Relaxed surfaces of Y4Si3 (I-43d)

Miller indices refer to the conventional cell with roughly a = 8.8 Å. A slab's termination, or an adsorbate's site, needn't be the most stable one. Unless it was free, the lattice is the bulk crystal's, which may come from another functional.

A (100) slab (18 Si and 24 Y atoms), relaxed in r2SCAN+rVV10 with the first 16 atoms held:
42
Lattice="8.7697 0 0 0 8.7697 0 0 0 28.4545" pbc="T T F"
Y 4.965 4.965 12.035
Y 3.805 8.19 12.035
Si 4.385 2.192 12.551
Y 7.157 1.612 13.067
Y 1.612 2.772 13.067
Si 1.096 0 13.647
Si 7.673 4.385 13.647
Y 1.612 5.997 14.227
Y 7.157 7.157 14.227
Si 4.385 6.577 14.743
Y 3.805 0.58 15.26
Y 4.965 3.805 15.26
Si 6.577 1.096 15.84
Si 2.192 3.289 15.84
Y 0.58 0.58 16.42
Y 8.19 3.805 16.42
Y 7.755 3.811 7.914
Si 8.717 6.327 8.296
Y 2.703 6.101 8.78
Y 6.028 7.044 8.799
Si 5.152 4.308 9.039
Si 3.539 8.765 9.188
Y 2.735 2.732 9.893
Y 5.856 1.609 10.03
Si 8.656 2.324 10.257
Y 0.554 8.341 10.603
Y 8.271 5.083 10.973
Si 2.238 5.493 11.479
Si 6.624 7.694 11.458
Si 8.767 6.575 16.849
Y 2.702 6.001 17.348
Y 6.064 7.151 17.347
Si 5.304 4.393 18.218
Si 3.461 8.758 18.217
Y 6.078 1.492 18.715
Y 2.686 2.891 18.712
Si 8.766 2.191 18.913
Y 7.915 4.979 19.584
Y 0.847 8.171 19.582
Si 1.867 5.458 20.073
Si 6.897 7.692 20.076
Y 4.382 6.576 20.192

A (321) slab (30 Si and 40 Y atoms), relaxed in r2SCAN+rVV10 with the first 28 atoms held:
70
Lattice="7.5947 0 0 -2.5316 18.9446 0 0 0 28.2592" pbc="T T F"
Y 4.728 6.05 12.028
Y 3.462 15.522 12.028
Y 0.931 7.661 12.338
Si 4.43 2.876 12.355
Y 3.462 9.97 12.406
Si 1.899 17.761 12.941
Si 0.633 1.861 13.527
Y 2.197 4.278 13.509
Y -0.335 16.059 13.578
Si -0.633 5.751 13.82
Si 0.633 10.487 13.82
Y -1.527 12.855 13.82
Y 2.27 12.855 13.82
Si 3.164 7.273 14.112
Y 5.994 8.756 14.371
Y 4.728 18.229 14.371
Y 3.462 0.895 14.681
Y 5.994 3.204 14.75
Si 4.43 15.054 14.698
Si 4.43 10.995 15.284
Y 2.197 9.293 15.922
Si 0.633 14.039 15.87
Y 2.197 16.457 15.853
Si 3.164 3.721 16.163
Y 1.005 6.089 16.163
Y 4.802 6.089 16.163
Si -0.633 17.93 16.163
Si 5.696 0.507 16.456
Y 6.118 2.549 8.008
Y 4.533 17.907 8.857
Si 5.463 5.185 9.045
Si 3.337 15.328 8.953
Si 4.45 0.499 9.095
Y -0.169 7.309 9.264
Y 3.623 7.571 9.318
Si 0.62 1.726 9.467
Y 3.276 3.363 9.729
Y 2.4 12.736 9.73
Si 1.717 9.624 9.87
Y -1.726 14.448 10.029
Y 1.091 16.764 10.062
Si 1.891 5.676 10.591
Y -0.334 3.929 11.178
Si 5.689 8.552 11.164
Y -0.431 10.971 11.192
Si -1.806 17.143 11.328
Y 2.273 0.627 11.474
Y 6.069 0.709 11.494
Si 4.474 12.542 11.549
Si 0.637 13.995 11.618
Y 0.913 1.949 16.694
Y -0.322 11.42 16.663
Si -0.737 8.404 17.015
Y 3.49 13.088 17.017
Y -1.586 15.36 17.048
Si 6.923 4.269 17.537
Y 4.763 2.543 18.158
Si 2.963 7.194 18.196
Y 4.564 9.78 18.224
Si 1.986 11.17 18.459
Si 3.112 15.849 18.498
Y 1.025 18.086 18.549
Y 5.022 18.166 18.609
Si 5.779 12.57 18.753
Y 1.872 4.43 18.858
Y 0.782 13.956 19.023
Si 2.238 1.577 19.228
Y 0.911 8.734 19.185
Si -0.751 16.266 19.782
Y 4.777 14.598 20.309

A (211) slab (18 Si and 24 Y atoms), relaxed in r2SCAN+rVV10 with the first 18 atoms held:
42
Lattice="7.5947 0 0 0 12.4022 0 0 0 25.6713" pbc="T T F"
Y 3.462 0 10.861
Y 7.26 6.201 10.861
Y 4.728 8.481 11.23
Y 0.931 10.122 11.23
Y 2.27 3.101 11.704
Y 6.068 3.101 11.704
Si 0.633 0.775 12.151
Si 4.43 5.426 12.151
Y 2.197 7.021 13.02
Si 6.962 8.526 13.046
Si 3.164 10.077 13.046
Y 5.994 11.582 13.02
Si 4.43 1.55 13.494
Si 0.633 4.651 13.494
Y 2.197 0 14.441
Y 5.994 6.201 14.441
Y 7.26 2.28 14.81
Y 3.462 3.921 14.81
Y 2.333 1.912 7.875
Y 6.13 4.289 7.875
Y 7.427 9.17 8.272
Y 3.629 9.433 8.272
Si 5.497 7.045 8.454
Si 1.7 11.558 8.454
Si 4.501 2.495 9.39
Si 0.703 3.706 9.39
Y 7.117 0.737 9.486
Y 3.32 5.464 9.486
Si 1.862 7.834 9.874
Si 5.66 10.769 9.874
Y 1.048 9.258 15.532
Y 4.845 9.346 15.532
Si 3.09 6.852 15.701
Si 6.888 11.751 15.701
Y 4.571 0.979 16.646
Si 1.966 2.375 16.6
Si 5.764 3.826 16.6
Y 0.773 5.222 16.646
Si 6.833 7.608 16.958
Si 3.036 10.995 16.958
Y 0.942 0.102 17.779
Y 4.74 6.099 17.779

A (310) slab (24 Si and 32 Y atoms), relaxed in r2SCAN+rVV10 with the first 24 atoms held:
56
Lattice="8.7697 0 0 -4.3848 13.866 0 0 0 25.6793" pbc="T T F"
Y 3.805 6.566 10.729
Y 1.612 13.499 10.729
Y 3.805 3.14 10.81
Si 1.096 4.853 10.77
Y -2.772 10.073 10.81
Si 6.577 2.427 11.117
Y 0.58 7.667 11.096
Si 4.385 12.826 11.117
Y -1.612 13.132 11.83
Si 3.289 9.013 12.156
Y 7.157 4.894 12.483
Si 2.192 1.733 13.196
Si 4.385 5.2 13.196
Y 0.58 10.359 13.217
Y 8.19 1.02 13.503
Y 5.997 7.953 13.503
Si 1.096 13.173 13.543
Y 1.612 4.527 13.583
Y 3.805 11.46 13.583
Y 4.965 2.12 13.87
Si 0 7.28 13.89
Si -2.192 10.746 13.89
Y 2.772 7.586 14.603
Si -1.096 3.467 14.93
Si -0.206 2.556 7.746
Y 4.791 7.593 7.773
Si -3.069 10.423 7.915
Si 2.054 12.849 7.862
Y 5.78 1.799 8.045
Y 1.867 4.742 8.035
Y -0.627 12.227 8.14
Y -3.994 13.343 8.233
Y -0.637 8.836 8.251
Si 4.62 4.666 8.385
Si 2.027 7.703 8.417
Y -1.434 4.743 9.092
Si 3.153 0.785 9.323
Y 2.741 10.413 9.401
Si -2.173 7.299 10.3
Y 0.553 2.027 10.44
Si 0.035 10.731 10.46
Y -1.602 13.253 15.268
Y 4.846 4.787 16.017
Si 2.397 9.943 16.124
Y 1.675 2.468 16.19
Y -0.584 5.874 16.219
Y -0.498 9.301 16.217
Si 4.333 13.686 16.19
Y 1.552 12.696 16.395
Si 5.718 7.602 16.556
Si 4.415 1.679 16.653
Si 2.14 5.388 16.668
Y 5.178 10.704 16.666
Y 7.088 1.972 17.178
Si -1.002 11.672 17.456
Y 3.198 7.726 17.81

A (431) slab (36 Si and 48 Y atoms), relaxed in r2SCAN+rVV10 with the first 35 atoms held:
84
Lattice="7.5947 0 0 2.5316 25.8172 0 0 0 27.6167" pbc="T T F"
Y 8.526 21.189 11.495
Si 5.696 7.447 11.747
Y 7.26 9.856 11.95
Si 4.43 1.614 12.392
Y 4.728 4.805 12.355
Si 4.43 11.295 12.392
Si 6.962 23.335 12.607
Y 0.931 6.381 12.81
Si 8.228 12.784 12.822
Si 5.696 16.012 12.822
Y 3.536 18.37 13.037
Y 7.334 18.37 13.037
Y 3.462 8.674 13.087
Y 4.728 21.583 13.087
Y 3.462 14.238 13.215
Si 0.633 0.496 13.467
Y 2.197 2.905 13.67
Si 6.962 4.344 14.112
Si 9.493 20.48 14.112
Y 9.791 23.671 14.074
Si 1.899 16.384 14.327
Si 3.164 5.834 14.542
Si 8.228 9.061 14.542
Y 5.994 25.247 14.529
Y 5.994 1.723 14.807
Y 2.27 11.419 14.757
Y 6.068 11.419 14.757
Y 7.26 14.632 14.807
Y 5.994 7.287 14.934
Si 5.696 19.363 15.187
Y 7.26 21.772 15.389
Si 4.43 13.529 15.832
Y 4.728 16.72 15.794
Si 4.43 23.211 15.832
Si 4.43 9.433 16.047
Y 6.123 1.698 8.037
Si 8.399 21.326 8.432
Y 9.602 23.874 8.561
Si 6.985 25.385 8.937
Y 7.444 18.657 8.974
Si 6.856 15.784 9.17
Si 5.469 4.226 9.322
Si 0.625 0.75 9.42
Y 3.343 20.33 9.405
Y 7.415 6.343 9.73
Y 6.15 22.614 9.661
Y 3.277 2.341 9.816
Y 3.632 6.576 9.809
Si 3.277 14.27 10.234
Y 4.55 16.803 10.284
Si 1.717 8.542 10.517
Y 2.342 11.694 10.682
Si 1.936 18.333 10.766
Si 1.899 4.565 10.91
Y 5.904 13.484 11.018
Si 5.694 19.755 10.977
Si 3.252 22.888 10.965
Y 7.259 2.779 11.313
Y 8.594 15.613 11.339
Y 4.806 25.282 11.318
Y 8.598 25.357 11.34
Si 3.181 2.144 16.222
Y 8.532 18.295 16.241
Y 2.243 7.707 16.421
Si 8.243 24.615 16.387
Y 1.051 4.345 16.472
Y 3.487 20.515 16.467
Y 5.055 4.441 16.566
Y 0.91 0.355 16.663
Si 8.069 12.337 16.881
Y 2.078 14.863 17.099
Y 6.985 9.552 17.31
Si 7.323 6.671 17.411
Si 7.063 16.271 17.549
Si 6.859 2.455 17.607
Y 6.021 13.764 18.034
Si 3.221 17.656 17.955
Si 8.096 20.871 17.98
Y 4.748 0.836 18.086
Y 2.349 23.094 18.163
Y 6.068 23.063 18.206
Y 5.815 18.958 18.359
Si 4.266 21.25 19.307
Y 2.197 19.506 19.679

A (211) slab (36 Si and 48 Y atoms), relaxed in r2SCAN+rVV10 with the first 32 atoms held:
84
Lattice="12.4022 0 0 0 15.1895 0 0 0 26.0406" pbc="T T F"
Y 8.481 2.866 11.23
Y 10.122 6.664 11.23
Y 8.481 10.461 11.23
Y 10.122 14.259 11.23
Y 3.101 1.527 11.704
Y 3.101 5.324 11.704
Y 3.101 9.122 11.704
Y 3.101 12.919 11.704
Si 5.426 3.164 12.151
Si 0.775 6.962 12.151
Si 5.426 10.759 12.151
Si 0.775 14.557 12.151
Si 8.526 0.633 13.046
Y 11.582 1.601 13.02
Si 10.077 4.43 13.046
Y 7.021 5.398 13.02
Si 8.526 8.228 13.046
Y 11.582 9.195 13.02
Si 10.077 12.025 13.046
Y 7.021 12.993 13.02
Si 1.55 3.164 13.494
Si 4.651 6.962 13.494
Si 1.55 10.759 13.494
Si 4.651 14.557 13.494
Y 6.201 1.601 14.441
Y 0 5.398 14.441
Y 6.201 9.195 14.441
Y 0 12.993 14.441
Y 2.28 0.335 14.81
Y 3.921 4.132 14.81
Y 2.28 7.93 14.81
Y 3.921 11.727 14.81
Y 4.253 1.46 7.911
Y 4.253 9.055 7.911
Y 9.107 0.175 8.301
Y 9.344 3.983 8.288
Y 9.107 7.77 8.301
Y 9.344 11.578 8.288
Si 7.011 2.131 8.467
Si 7.011 9.725 8.467
Si 11.308 5.921 8.551
Si 11.308 13.516 8.551
Y 0.803 0.317 9.399
Si 2.561 3.15 9.385
Y 0.803 7.911 9.399
Si 2.561 10.745 9.385
Y 5.383 4.321 9.456
Si 3.738 6.973 9.532
Y 5.383 11.916 9.456
Si 3.738 14.567 9.532
Si 10.785 1.877 9.889
Si 10.785 9.471 9.889
Si 7.78 5.7 9.984
Si 7.78 13.295 9.984
Y 0.048 4.121 10.6
Y 0.048 11.716 10.6
Y 6.199 0.349 10.79
Y 6.199 7.944 10.79
Y 9.4 6.67 15.219
Y 9.4 14.265 15.219
Y 9.375 2.768 15.557
Y 9.375 10.363 15.557
Si 11.762 0.793 15.729
Si 11.762 8.388 15.729
Si 6.91 4.464 15.859
Si 6.91 12.059 15.859
Si 3.796 1.833 16.639
Y 0.98 3.057 16.608
Si 2.335 5.632 16.61
Y 5.121 6.794 16.63
Si 3.796 9.428 16.639
Y 0.98 10.652 16.608
Si 2.335 13.227 16.61
Y 5.121 14.388 16.63
Si 7.705 0.561 17.078
Si 10.859 4.686 17.096
Si 7.705 8.155 17.078
Si 10.859 12.281 17.096
Y 0.132 6.753 17.777
Y 0.132 14.348 17.777
Y 6.072 2.686 17.867
Y 6.072 10.28 17.867
Y 8.355 5.553 18.101
Y 8.355 13.148 18.101

A (310) slab (24 Si and 32 Y atoms), relaxed in r2SCAN+rVV10 with the first 25 atoms held:
56
Lattice="8.7697 0 0 -4.3848 13.866 0 0 0 26.0664" pbc="T T F"
Y 0.58 2.039 11.483
Si -2.192 7.28 11.463
Si 0 10.746 11.463
Si 1.096 4.853 11.81
Y 3.805 6.566 11.769
Y 1.612 13.499 11.769
Y 3.805 3.14 11.85
Y -2.772 10.073 11.85
Y 0.58 7.667 12.136
Si 6.577 2.427 12.156
Si 4.385 12.826 12.156
Y -1.612 13.132 12.87
Si 3.289 9.013 13.196
Y 7.157 4.894 13.523
Si 2.192 1.733 14.236
Si 4.385 5.2 14.236
Y 0.58 10.359 14.257
Y 8.19 1.02 14.543
Y 5.997 7.953 14.543
Y 1.612 4.527 14.623
Y 3.805 11.46 14.623
Si 1.096 13.173 14.583
Y 4.965 2.12 14.909
Si 0 7.28 14.93
Si -2.192 10.746 14.93
Si -1.119 6.372 7.896
Y 2.702 2.221 8.163
Si 0.047 2.542 8.714
Y 5.026 7.486 8.695
Si 2.094 12.842 8.862
Y 1.463 5.29 8.96
Si -3.013 10.463 8.994
Y 6.053 1.73 9.145
Y -0.584 12.171 9.125
Si 4.296 4.397 9.187
Y -0.531 8.72 9.163
Y -3.939 13.238 9.328
Si 2.261 7.898 9.571
Y 7.091 4.792 10.098
Si 3.235 0.709 10.413
Y 2.798 10.466 10.527
Y 2.754 7.564 15.826
Si 7.611 3.442 15.992
Y -1.635 13.241 16.273
Si 2.148 10.113 16.915
Y 4.838 4.808 17.057
Y -0.619 9.299 17.121
Y 1.71 2.414 17.232
Si 4.401 13.615 17.228
Y -0.564 5.843 17.275
Y 1.643 12.807 17.299
Si 2.113 5.172 17.53
Si 5.77 7.619 17.461
Y 4.878 10.397 17.579
Si 4.444 1.481 17.708
Y 7.113 1.951 18.241

A (510) slab (36 Si and 48 Y atoms), relaxed in r2SCAN+rVV10 with the first 32 atoms held:
84
Lattice="8.7697 0 0 -4.3848 22.3583 0 0 0 25.2645" pbc="T T F"
Y 3.805 21.093 10.735
Si 4.385 14.834 11.127
Y -2.772 17.604 11.09
Si -2.192 20.423 11.127
Si 7.673 4.73 11.342
Si 2.192 11.394 11.557
Y 1.612 14.214 11.595
Si 0 16.984 11.557
Y -0.58 10.724 11.95
Y 2.772 0.683 12.177
Y 4.965 6.197 12.227
Si 5.481 9.029 12.202
Y 4.965 11.862 12.177
Y 2.772 17.376 12.227
Y -0.58 7.335 12.455
Si 0 1.075 12.847
Y 1.612 3.845 12.81
Si 2.192 6.665 12.847
Si -1.096 13.329 13.062
Y 5.997 0.455 13.315
Si 4.385 3.225 13.277
Si 2.192 19.994 13.277
Y -0.58 19.323 13.67
Y 7.157 3.617 13.947
Y 2.772 9.282 13.897
Y 4.965 14.796 13.947
Si -3.289 17.629 13.922
Y -3.805 20.461 13.897
Y -0.58 15.934 14.175
Y 1.612 12.444 14.529
Si 0 9.674 14.567
Si 2.192 15.264 14.567
Si -0.334 19.93 7.834
Y 2.155 21.196 7.818
Si 3.29 10.088 8.162
Y -3.064 19.414 8.199
Si 5.812 1.6 8.338
Si -2.382 16.592 8.32
Si -4.027 22.206 8.257
Y 0.367 17.121 8.6
Y 3.139 0.279 8.692
Si 1.327 14.26 8.722
Y 3.707 16.032 8.656
Y 0.658 11.274 8.794
Y 7.028 5.847 8.893
Y 3.878 12.605 9.069
Y 5.862 9.105 9.32
Si 4.402 6.371 9.438
Si 3.014 18.652 9.441
Si -0.093 8.174 9.648
Si -2.117 11.777 9.644
Y 1.646 5.574 9.924
Y 8.249 2.072 10.055
Si 2.207 2.777 10.082
Y -1.569 14.471 10.208
Si 5.628 0.395 10.41
Y 4.904 3.369 10.384
Y 2.7 8.757 10.501
Y 0.494 19.919 10.579
Si -1.113 21.943 14.834
Si 4.437 11.793 15.008
Y 6.017 8.94 15.063
Si 6.659 6.139 15.156
Y 3.799 5.647 15.331
Y 0.682 6.731 15.467
Y 2.751 17.901 15.612
Y 0.483 1.008 15.655
Y -1.594 12.265 15.667
Y 3.844 2.153 15.791
Si 1.339 3.868 15.901
Y 1.708 21.083 16.167
Si 6.561 1.65 16.272
Si 0.021 18.421 16.51
Si 3.022 8.2 16.589
Si -2.202 14.852 16.626
Y -2.739 17.594 16.667
Si 4.421 20.209 16.752
Y 3.799 14.144 16.937
Y 7.544 4.112 17.133
Y 0.526 15.258 17.232
Y -1.664 20.716 17.227
Y 0.591 9.779 17.252
Y 3.863 10.701 17.459
Si 1.453 12.465 17.458
